Relaxed surfaces of SbAs3Sn2 (I4/mmm)

Miller indices refer to the conventional cell with roughly a = 4.0 Å, c = 17.1 Å. A slab's termination, or an adsorbate's site, needn't be the most stable one. Unless it was free, the lattice is the bulk crystal's, which may come from another functional.

A (001) slab (6 As, 2 Sb and 4 Sn atoms), relaxed in r2SCAN+rVV10 with the first 4 atoms held:
12
Lattice="4.0618 0 0 0 4.0618 0 0 0 28.6379" pbc="T T F"
Sn 0 0 12.872
As 2.031 2.031 12.887
As 0 0 15.751
Sb 2.031 2.031 15.751
As 2.031 2.031 7.111
Sb 0 0 7.237
As 0 0 9.927
Sn 2.031 2.031 9.901
As 2.031 2.031 18.653
Sn 0 0 18.835
Sn 2.031 2.031 21.412
As 0 0 21.653

A (001) slab (6 As, 2 Sb and 4 Sn atoms), relaxed in r2SCAN+rVV10:
12
Lattice="4.0618 0 0 0 4.0618 0 0 0 28.6509" pbc="T T F"
As 2.031 2.031 7.058
Sn 0 0 7.226
Sb 2.031 2.031 9.821
As 0 0 9.966
As 2.031 2.031 12.858
Sn 0 0 12.958
Sn 2.031 2.031 15.693
As 0 0 15.793
As 2.031 2.031 18.685
Sb 0 0 18.829
Sn 2.031 2.031 21.425
As 0 0 21.593

A (110) slab (15 As, 5 Sb and 10 Sn atoms), relaxed in r2SCAN+rVV10:
30
Lattice="5.7442 0 0 -2.8721 8.6114 0 0 0 25.7684" pbc="T T F"
Sb 0 0 7.2
As 2.872 0 7.184
As -0.005 2.881 7.17
As 2.877 5.731 7.17
Sn 2.872 2.88 7.284
Sn 0 5.731 7.284
As 0 0 9.931
Sb 2.872 0 9.934
Sn 0.001 2.868 9.962
As 2.867 2.869 10.023
As 0.005 5.742 10.023
Sn 2.872 5.743 9.962
Sb 0 0 12.884
As 2.872 0 12.884
As -0.006 2.878 12.884
Sn 2.872 2.863 12.884
Sn 0 5.748 12.884
As 2.878 5.734 12.884
As 2.867 2.869 15.745
As 0.005 5.742 15.745
As 0 0 15.837
Sb 2.872 0 15.834
Sn 0.001 2.868 15.807
Sn 2.872 5.743 15.807
Sn 2.872 2.88 18.484
Sn 0 5.731 18.484
Sb 0 0 18.568
As 2.872 0 18.585
As -0.005 2.881 18.598
As 2.877 5.731 18.598

A (103) slab (30 As, 10 Sb and 20 Sn atoms), relaxed in r2SCAN+rVV10:
60
Lattice="4.0618 0 0 0 21.0975 0 0 0 30.8697" pbc="T T F"
Sb 2.031 8.38 7.125
Sn 0 11.888 7.102
Sn 0 4.753 7.232
As 0 7.284 8.526
As 2.031 10.656 8.566
As 2.031 17.683 8.57
As 0 0.108 8.785
As 2.031 3.726 8.818
As 0 14.045 8.867
Sb 0 16.609 9.962
Sn 2.031 19.973 10.031
Sn 2.031 13.127 10.392
Sn 0 2.161 10.483
Sb 2.031 5.774 10.522
Sn 0 9.422 10.556
As 0 4.817 12.017
As 2.031 8.37 12.148
As 0 18.809 12.12
As 2.031 1.203 12.192
As 0 11.742 12.157
As 2.031 15.234 12.199
Sb 0 14.197 13.631
Sn 2.031 17.706 13.641
Sn 2.031 10.644 13.7
Sb 2.031 3.379 13.839
Sn 0 6.995 13.837
Sn 0 20.973 13.801
As 0 2.421 15.328
As 2.031 5.922 15.444
As 0 9.302 15.426
As 0 16.417 15.419
As 2.031 12.803 15.542
As 2.031 19.905 15.451
Sn 2.031 8.229 17.033
Sb 0 11.846 17.031
Sn 2.031 15.349 17.068
Sb 2.031 1.027 17.239
Sn 0 4.581 17.169
Sn 0 18.616 17.229
As 2.031 3.482 18.713
As 0 6.855 18.721
As 0 14.021 18.678
As 2.031 17.513 18.75
As 0 21.088 18.671
As 2.031 10.407 18.853
Sn 2.031 5.802 20.314
Sb 0 9.451 20.348
Sn 2.031 13.064 20.387
Sn 0 2.097 20.478
Sn 0 16.349 20.839
Sb 2.031 19.713 20.908
As 2.031 1.179 22.003
As 0 11.498 22.051
As 2.031 15.117 22.085
As 0 4.569 22.303
As 2.031 7.94 22.344
As 0 18.639 22.299
Sn 2.031 10.471 23.637
Sb 0 6.845 23.744
Sn 2.031 3.336 23.767

A (101) slab (24 As, 8 Sb and 16 Sn atoms), relaxed in r2SCAN+rVV10:
48
Lattice="4.0618 0 0 0 17.6952 0 0 0 30.0933" pbc="T T F"
As 0 8.283 6.998
Sn 2.031 2.361 7.874
Sn 0 10.908 7.885
As 0 13.998 8.531
As 2.031 5.075 8.556
Sb 2.031 7.769 8.657
Sb 0 16.656 9.005
As 0 2.062 9.735
As 2.031 10.742 9.772
Sn 2.031 13.446 10.229
Sn 0 4.713 10.286
As 2.031 16.478 10.773
As 0 7.415 11.237
Sn 2.031 1.392 11.778
Sn 0 10.2 11.782
As 0 13.035 12.406
As 2.031 4.213 12.492
Sb 2.031 6.973 12.952
Sb 0 15.786 13.068
As 0 0.974 13.682
As 2.031 9.784 13.799
Sn 0 3.723 14.335
Sn 2.031 12.556 14.337
As 2.031 15.422 14.806
As 0 6.459 15.288
Sn 2.031 0.463 15.759
Sn 0 9.325 15.756
As 0 12.097 16.295
As 2.031 3.212 16.412
Sb 2.031 6.095 17.026
Sb 0 14.909 17.141
As 0 17.668 17.602
As 2.031 8.846 17.687
Sn 0 2.794 18.315
Sn 2.031 11.682 18.312
As 2.031 14.466 18.856
As 0 5.403 19.32
Sn 2.031 17.168 19.807
Sn 0 8.435 19.865
As 0 11.139 20.321
As 2.031 2.124 20.358
Sb 2.031 5.225 21.088
Sb 0 14.112 21.437
As 0 16.807 21.537
As 2.031 7.883 21.563
Sn 0 1.825 22.219
Sn 2.031 10.974 22.208
As 2.031 13.598 23.096
